Relaxed point defects in KPdNb3O9 (Pnc2)

Each is one defect in a periodic cell, named by the atoms that it adds and removes. Nearby atoms may have rearranged, and its site needn't be the most stable one. Unless it was free, the lattice is the bulk crystal's, which may come from another functional.

N in place of one O atom (K8NNb24O71Pd8, charge +1), loosely relaxed in HSE06:
112
Lattice="8.8442 0 7.9021 -8.8442 0 7.9021 0 -10.1191 7.9021" pbc="T T T"
O 0.581 -1.845 3.991
O -1.923 -0.485 3.954
O -0.768 -3.868 5.31
O -4.465 -0.031 5.436
O 4.459 -0.024 5.419
O 1.997 -3.918 5.594
O -3.203 -2.555 5.906
Nb -2.621 -4.389 6.048
Nb 0.662 -2.625 6.045
O 2.074 -1.322 6.127
Nb -2.748 -0.619 6.147
Nb 6.182 -0.631 6.192
O -0.841 -1.303 6.386
Pd -0.013 -0.036 7.683
O -1.981 -4.467 7.847
Pd 0.004 -10.117 7.931
O -0.571 -7.003 7.895
O 1.988 -5.651 7.855
Pd 0.005 -5.064 7.882
O 0.604 -3.139 7.901
O -3.151 -0.597 7.905
K -5.207 -2.668 7.975
K 3.663 -2.66 8.015
O 5.755 -0.594 7.955
O -0.748 -1.211 9.239
O 0.753 -8.927 9.368
O -4.424 -5.054 9.396
O 4.424 -5.045 9.415
O 8.119 -1.153 9.412
O -2.032 -8.909 9.624
O -6.802 -1.198 9.634
O 2.007 -1.188 9.58
O -3.17 -2.499 9.843
Nb -0.67 -7.584 9.928
O 3.163 -7.591 9.862
O 5.718 -2.508 9.921
Nb 2.675 -9.477 9.96
Nb -8.167 -2.498 10.037
Nb 0.644 -2.485 10.003
Nb -2.555 -0.649 9.983
Nb 6.22 -0.63 10.044
O -2.039 -6.282 10.075
Nb -6.118 -5.714 10.108
Nb 2.705 -5.689 10.117
Nb -2.725 -4.388 10.104
Nb 6.15 -4.435 10.103
O -6.811 -3.818 10.133
O 2.019 -3.808 10.091
O 0.769 -6.245 10.382
O -0.781 -3.856 10.377
O 8.085 -3.859 10.388
O 4.405 -0.007 10.359
O 2.003 -9.544 11.816
O -0.58 -8.153 11.837
Pd -0.012 -5.055 11.817
O -1.981 -0.6 11.807
Pd -0.002 -0.001 11.82
K -3.69 -7.751 11.894
K 5.191 -7.697 11.926
O -5.691 -5.707 11.864
O 3.124 -5.679 11.877
O 5.734 -4.505 11.859
O -3.144 -4.406 11.861
K -5.169 -2.396 11.928
K 3.635 -2.426 11.931
O 0.579 -1.933 11.856
Pd 0.066 -10.016 11.995
O -8.069 -6.314 13.21
O 0.747 -6.278 13.242
O -0.782 -3.836 13.231
O -2.126 -6.238 13.488
O 6.823 -6.265 13.568
O 2.01 -3.885 13.569
O -5.684 -7.6 13.837
O -3.18 -2.523 13.847
O 3.071 -7.625 13.86
Nb -0.745 -7.475 13.878
Nb 8.191 -7.538 13.908
Nb 2.764 -9.567 14.017
Nb -6.174 -9.502 14.049
O -2.09 -8.853 14.027
O 6.822 -8.882 14.011
Nb -6.226 -5.736 13.953
Nb 2.611 -5.733 13.963
Nb -2.644 -4.376 13.956
Nb 0.643 -2.601 13.96
O 2.002 -1.254 14.019
N 0.61 -9.174 14.064
O 4.422 -5.102 14.291
O -4.44 -5.039 14.317
O -8.089 -8.938 14.359
O -0.764 -1.204 14.377
O -0.523 -7.006 15.726
O -1.978 -4.472 15.746
O -5.74 -9.535 15.825
O 3.111 -9.548 15.794
O 1.996 -5.621 15.773
Pd 0.016 -5.048 15.783
O 0.582 -3.105 15.841
K -3.674 -7.463 15.886
K 5.181 -7.466 15.866
O 0.757 -8.914 17.064
O -1.999 -8.94 17.448
O 3.16 -7.613 17.74
Nb 2.581 -9.475 17.872
Nb -0.623 -7.649 17.857
O -1.992 -6.318 17.911
O -4.392 -10.086 18.259
O 0.785 -6.274 18.264
O 1.974 -9.517 19.695
O -0.592 -8.19 19.722
Pd 0.004 -5.083 19.705

N in place of one O atom (K8NNb24O71Pd8, atomic moments summing to 0.8 μB), loosely relaxed in HSE06:
112
Lattice="8.8442 0 7.9021 -8.8442 0 7.9021 0 -10.1191 7.9021" pbc="T T T"
O -1.973 -0.549 3.912
O 0.584 -1.897 3.961
O -0.768 -3.842 5.323
O -4.445 -0.021 5.439
O 4.46 -0.005 5.409
O 1.998 -3.895 5.622
O -3.191 -2.541 5.915
Nb -2.605 -4.383 6.049
Nb 0.667 -2.576 6.044
O 2.069 -1.283 6.118
Nb 6.15 -0.679 6.159
Nb -2.721 -0.619 6.15
O -0.802 -1.233 6.4
Pd 0.001 -0.005 7.805
O -0.593 -6.988 7.897
O 1.984 -5.653 7.866
Pd -0.001 -5.057 7.887
O -1.988 -4.461 7.856
O 0.596 -3.129 7.898
O -3.132 -0.592 7.91
O 5.731 -0.604 7.922
K -5.199 -2.651 7.974
K 3.659 -2.667 7.992
O 0.774 -8.89 9.298
O -0.773 -1.24 9.287
O 8.09 -1.204 9.312
O -4.424 -5.053 9.397
O 4.422 -5.053 9.407
O -2.02 -8.921 9.605
O -6.82 -1.185 9.613
O 2.014 -1.179 9.585
O 3.176 -7.592 9.869
O -3.184 -2.508 9.857
O 5.685 -2.517 9.893
Nb 2.641 -9.465 10
Nb -0.657 -7.613 9.957
Nb -8.186 -2.486 10.013
Nb 0.647 -2.485 9.999
Nb -2.586 -0.657 9.999
Nb 6.228 -0.652 10.007
O -2.027 -6.288 10.08
Nb -6.128 -5.7 10.113
Nb 2.703 -5.694 10.115
Nb -2.716 -4.406 10.11
Nb 6.141 -4.431 10.105
O -6.819 -3.812 10.1
O 2.029 -3.808 10.077
O 0.772 -6.245 10.387
O -0.779 -3.854 10.383
O 8.073 -3.856 10.386
O 4.421 -0.001 10.352
O 2.008 -9.527 11.817
O -0.583 -8.158 11.838
Pd -0.005 -5.05 11.821
O 0.594 -1.928 11.85
O -1.974 -0.592 11.81
Pd 0.02 -10.074 11.89
K -3.667 -7.736 11.91
K 5.195 -7.702 11.926
O -5.7 -5.677 11.87
O 3.128 -5.663 11.874
O 5.722 -4.482 11.863
O -3.146 -4.423 11.863
K -5.18 -2.413 11.931
K 3.645 -2.407 11.929
O -8.072 -6.294 13.22
O 0.754 -6.266 13.243
O -0.773 -3.824 13.234
O -2.086 -6.232 13.511
O 6.824 -6.247 13.552
O 2.032 -3.867 13.558
O -5.667 -7.585 13.835
O 3.134 -7.589 13.839
O -3.172 -2.536 13.822
Nb 8.17 -7.555 13.932
Nb -0.663 -7.549 13.912
Nb 2.76 -9.511 14.042
O 6.828 -8.879 14.023
O -2.08 -8.849 14.003
Nb -6.252 -5.733 13.955
Nb 2.62 -5.708 13.962
Nb -2.633 -4.446 13.961
Nb 0.641 -2.589 13.952
O 2.009 -1.244 14.023
Nb -6.148 -9.493 14.064
N 0.707 -9.04 14.283
O -8.067 -8.915 14.343
O 4.429 -5.079 14.299
O -4.448 -5.03 14.318
O -0.763 -1.19 14.346
O -5.713 -9.528 15.823
O 3.145 -9.521 15.813
O -0.552 -6.987 15.76
O 1.998 -5.627 15.772
Pd 0.01 -5.05 15.786
O -1.988 -4.475 15.763
O 0.589 -3.116 15.814
K -3.661 -7.471 15.884
K 5.191 -7.456 15.874
O 0.774 -8.886 17.145
O -2.008 -8.936 17.483
O 3.174 -7.599 17.763
Nb 2.608 -9.467 17.893
Nb -0.634 -7.639 17.882
O -2.01 -6.311 17.94
O -4.41 -10.103 18.257
O 0.78 -6.259 18.279
Pd 0.007 -10.115 19.736
O 1.989 -9.52 19.703
O -0.589 -8.185 19.74
Pd 0 -5.065 19.716
Pd 0.009 -10.11 23.687

N in place of one O atom (K8NNb24O71Pd8, charge -1), loosely relaxed in HSE06:
112
Lattice="8.8442 0 7.9021 -8.8442 0 7.9021 0 -10.1191 7.9021" pbc="T T T"
O -1.988 -0.573 3.888
O 0.597 -1.915 3.95
O -0.761 -3.833 5.332
O -4.437 -0.021 5.433
O 4.446 -0.001 5.42
O 1.998 -3.892 5.624
O -3.161 -2.53 5.919
Nb -2.611 -4.382 6.049
Nb 0.667 -2.558 6.048
O 2.089 -1.29 6.128
Nb 6.101 -0.683 6.128
Nb -2.704 -0.6 6.138
O -0.768 -1.192 6.401
O -0.593 -6.984 7.89
O 1.988 -5.648 7.866
Pd 0.001 -5.057 7.886
O -1.985 -4.462 7.857
O 0.599 -3.125 7.897
O -3.121 -0.596 7.903
O 5.716 -0.618 7.914
K -5.192 -2.65 7.967
K 3.667 -2.684 7.982
O 0.773 -8.887 9.265
O -0.777 -1.246 9.288
O 8.081 -1.223 9.274
O -4.428 -5.058 9.398
O 4.418 -5.053 9.414
O -2.025 -8.928 9.573
O -6.823 -1.186 9.588
O 2.016 -1.184 9.593
O 3.179 -7.593 9.861
O -3.185 -2.517 9.863
O 5.666 -2.518 9.885
Nb 2.623 -9.456 9.994
Nb -0.656 -7.64 9.98
Nb -8.194 -2.472 10
Nb 0.646 -2.477 9.998
Nb -2.608 -0.667 9.989
Nb 6.221 -0.659 9.975
O -2.03 -6.301 10.069
Nb -6.142 -5.688 10.11
Nb 2.697 -5.691 10.115
Nb -2.707 -4.427 10.11
Nb 6.14 -4.43 10.112
O -6.82 -3.807 10.084
O 2.025 -3.812 10.08
O 0.774 -6.261 10.384
O -0.777 -3.861 10.387
O 8.067 -3.851 10.391
Pd -0.001 -10.103 11.835
O 2.006 -9.524 11.787
O -0.607 -8.173 11.828
Pd -0.003 -5.064 11.825
O 0.591 -1.928 11.847
O -1.99 -0.586 11.804
K -3.633 -7.71 11.933
K 5.184 -7.736 11.935
O -5.708 -5.663 11.865
O 3.125 -5.666 11.874
O 5.71 -4.451 11.873
O -3.149 -4.444 11.857
K -5.187 -2.406 11.935
K 3.648 -2.404 11.938
O -8.075 -6.293 13.226
O 0.762 -6.286 13.236
O -0.762 -3.825 13.231
O -2.036 -6.218 13.532
O 6.813 -6.244 13.545
O 2.022 -3.874 13.559
O -5.669 -7.583 13.819
O 3.202 -7.567 13.845
O -3.155 -2.544 13.803
Nb 8.167 -7.554 13.935
Nb -6.146 -9.487 14.049
O 6.835 -8.884 14.033
O -2.088 -8.844 14.007
Nb -0.551 -7.647 13.979
Nb -6.243 -5.72 13.955
Nb 2.613 -5.713 13.965
Nb -2.595 -4.489 13.959
Nb 0.633 -2.572 13.957
O 2.025 -1.25 14.019
Nb 2.687 -9.473 14.093
N 0.78 -8.96 14.3
O -8.065 -8.915 14.327
O -4.446 -5.047 14.315
O 4.423 -5.044 14.313
O -0.763 -1.194 14.325
Pd 0.005 -10.108 15.741
O -5.705 -9.522 15.805
O 3.161 -9.521 15.848
O -0.619 -6.969 15.818
O 1.982 -5.647 15.771
Pd -0.017 -5.056 15.799
O -2.009 -4.469 15.791
O 0.586 -3.126 15.81
K -3.649 -7.453 15.874
K 5.192 -7.454 15.872
O 0.772 -8.882 17.166
O -2.015 -8.935 17.486
O 3.175 -7.597 17.781
Nb 2.618 -9.456 17.9
Nb -0.653 -7.635 17.88
O -2.037 -6.308 18.001
O -4.416 -10.117 18.241
O 4.421 -10.116 18.268
O 0.773 -6.258 18.285
Pd -0.004 -10.115 19.737
O 1.981 -9.529 19.708
O -0.596 -8.185 19.742
Pd -0.001 -5.06 19.725
Pd 0.004 -10.115 23.659
